Relaxed structures: Pm-3m HoMg(100) on Pa-3 RuSe2(100)

5 cells of HoMg(100) on 2 of RuSe2(100), with [02-1] along [011]; the film is strained by +0.1% and +0.1% in the plane and −0.1% along its normal. The learned potential PET-MAD placed the film on the substrate, for up to three pairs of terminations. DFT then relaxed up to 6 Å on each side of the interface, with the rest of the substrate held and the rest of the film rigid, and the same atoms of each slab alone.

The interface (20 Ho, 20 Mg, 32 Ru and 64 Se atoms), relaxed in r2SCAN+rVV10:
136
Lattice="5.9569 5.9569 0 -5.9569 5.9569 0 0 0 51.2" pbc="T T F"
Se -2.249 3.687 6.732
Se -0.731 6.66 6.734
Se 5.226 6.66 6.734
Se -2.249 9.644 6.732
Ru -0.069 2.888 7.554
Ru -2.91 5.866 7.556
Ru 3.046 5.866 7.556
Ru -0.069 8.845 7.554
Se 0.719 5.192 8.066
Se -3.697 8.173 8.064
Se 2.259 8.173 8.064
Se 0.719 11.149 8.066
Se -0.719 2.257 9.7
Se -2.257 5.235 9.701
Se 3.7 5.235 9.701
Se -0.718 8.213 9.7
Ru 0.002 0.006 10.395
Ru -2.975 2.984 10.394
Ru 2.982 2.984 10.394
Ru 0.002 5.963 10.395
Se 0.727 3.71 11.111
Se -3.704 6.691 11.112
Se 2.253 6.69 11.112
Se 0.727 9.667 11.111
Se -0.714 0.714 12.665
Se -2.264 3.692 12.665
Se 3.692 3.692 12.665
Se -0.714 6.671 12.665
Ru 0 2.978 13.379
Ru -2.978 5.957 13.379
Ru 2.978 5.957 13.379
Ru 0 8.935 13.379
Se 2.264 2.264 14.093
Se -5.243 5.243 14.093
Se 0.714 5.243 14.093
Se 2.264 8.221 14.093
Se -0.714 2.264 15.644
Se -2.264 5.243 15.644
Se 3.692 5.243 15.644
Se -0.714 8.221 15.644
Ru 0 0 16.358
Ru -2.978 2.978 16.358
Ru 2.978 2.978 16.358
Ru 0 5.957 16.358
Se 0.714 3.692 17.072
Se -3.692 6.671 17.072
Se 2.264 6.671 17.072
Se 0.714 9.649 17.072
Se -0.714 0.714 18.622
Se -2.264 3.692 18.622
Se 3.692 3.692 18.622
Se -0.714 6.671 18.622
Ru 0 2.978 19.336
Ru -2.978 5.957 19.336
Ru 2.978 5.957 19.336
Ru 0 8.935 19.336
Se 2.264 2.264 20.05
Se -5.243 5.243 20.05
Se 0.714 5.243 20.05
Se 2.264 8.221 20.05
Se -0.714 2.264 21.601
Se -2.264 5.243 21.601
Se 3.692 5.243 21.601
Se -0.714 8.221 21.601
Ru 0 0 22.314
Ru -2.978 2.978 22.314
Ru 2.978 2.978 22.314
Ru 0 5.957 22.314
Se 0.714 3.692 23.028
Se -3.692 6.671 23.028
Se 2.264 6.671 23.028
Se 0.714 9.649 23.028
Se -0.726 0.749 24.548
Se -2.266 3.713 24.59
Se 3.678 3.692 24.569
Se -0.71 6.642 24.582
Ru -0.005 3.002 25.265
Ru -3.005 5.955 25.29
Ru 3.001 5.981 25.268
Ru -0.023 8.929 25.263
Se 0.707 11.168 25.926
Se 2.2 2.223 26.021
Se 0.729 5.249 26.048
Se 2.245 8.209 25.993
Se -0.898 8.265 27.423
Se -0.612 2.364 27.585
Se 3.904 5.613 27.624
Se -2.467 5.242 27.899
Ru 3.038 3.338 28.052
Ru -5.654 5.975 28.173
Ru -0.149 6.161 28.348
Ru 2.909 8.67 28.279
Se 0.746 9.607 28.874
Se 1.626 4.699 29.698
Ho -2.58 7.444 29.741
Ho -0.829 3.772 29.957
Ho 4.292 5.331 30.283
Se 0.675 1.096 30.442
Se 3.232 7.938 30.64
Ho 0.641 7.128 30.736
Ho -4.16 4.538 31.189
Mg 1.738 4.416 32.774
Mg -1.677 5.71 32.86
Mg -0.8 9.232 32.893
Mg 0.394 0.973 33.047
Mg 3.064 8.032 33.176
Ho -4.226 4.489 34.899
Ho 0.584 6.863 34.909
Ho -3.049 8.02 34.94
Ho -0.59 3.352 35.009
Ho 4.091 5.587 34.968
Mg 0.554 0.897 36.768
Mg 1.745 4.471 36.768
Mg -1.829 5.662 36.768
Mg 2.936 8.045 36.768
Mg -0.638 9.236 36.768
Ho -0.638 3.28 38.649
Ho -4.212 4.471 38.649
Ho 4.128 5.662 38.649
Ho 0.553 6.854 38.649
Ho -3.021 8.045 38.649
Mg 0.555 0.896 40.538
Mg 1.746 4.47 40.538
Mg -1.828 5.661 40.538
Mg 2.938 8.044 40.538
Mg -0.636 9.235 40.538
Ho -0.638 3.278 42.463
Ho -4.212 4.469 42.463
Ho 4.127 5.661 42.463
Ho 0.553 6.852 42.463
Ho -3.021 8.043 42.463
Mg 0.555 0.894 44.433
Mg 1.746 4.468 44.433
Mg -1.828 5.659 44.433
Mg 2.937 8.042 44.433
Mg -0.637 9.233 44.433

The strained slab of Pm-3m HoMg(100) alone (20 Ho and 20 Mg atoms), relaxed in r2SCAN+rVV10:
40
Lattice="5.9569 5.9569 0 -5.9569 5.9569 0 0 0 26.88" pbc="T T F"
Ho -0.586 3.239 7.006
Ho -4.16 4.43 7.006
Ho 4.18 5.622 7.006
Ho 0.606 6.813 7.006
Ho -2.969 8.004 7.006
Mg 0.605 0.856 8.773
Mg 1.797 4.43 8.773
Mg -1.777 5.621 8.773
Mg 2.988 8.004 8.773
Mg -0.586 9.195 8.773
Ho -0.586 3.239 10.597
Ho -4.16 4.43 10.597
Ho 4.179 5.622 10.597
Ho 0.605 6.813 10.597
Ho -2.969 8.004 10.597
Mg 0.605 0.856 12.45
Mg 1.797 4.43 12.45
Mg -1.777 5.621 12.45
Mg 2.988 8.004 12.45
Mg -0.586 9.195 12.45
Ho -0.586 3.239 14.33
Ho -4.16 4.43 14.33
Ho 4.179 5.621 14.33
Ho 0.605 6.813 14.33
Ho -2.969 8.004 14.33
Mg 0.607 0.855 16.219
Mg 1.798 4.429 16.219
Mg -1.776 5.62 16.219
Mg 2.99 8.003 16.219
Mg -0.585 9.194 16.219
Ho -0.587 3.237 18.144
Ho -4.161 4.428 18.144
Ho 4.179 5.62 18.144
Ho 0.605 6.811 18.144
Ho -2.969 8.003 18.144
Mg 0.607 0.853 20.115
Mg 1.798 4.427 20.115
Mg -1.776 5.618 20.115
Mg 2.989 8.001 20.115
Mg -0.585 9.192 20.115
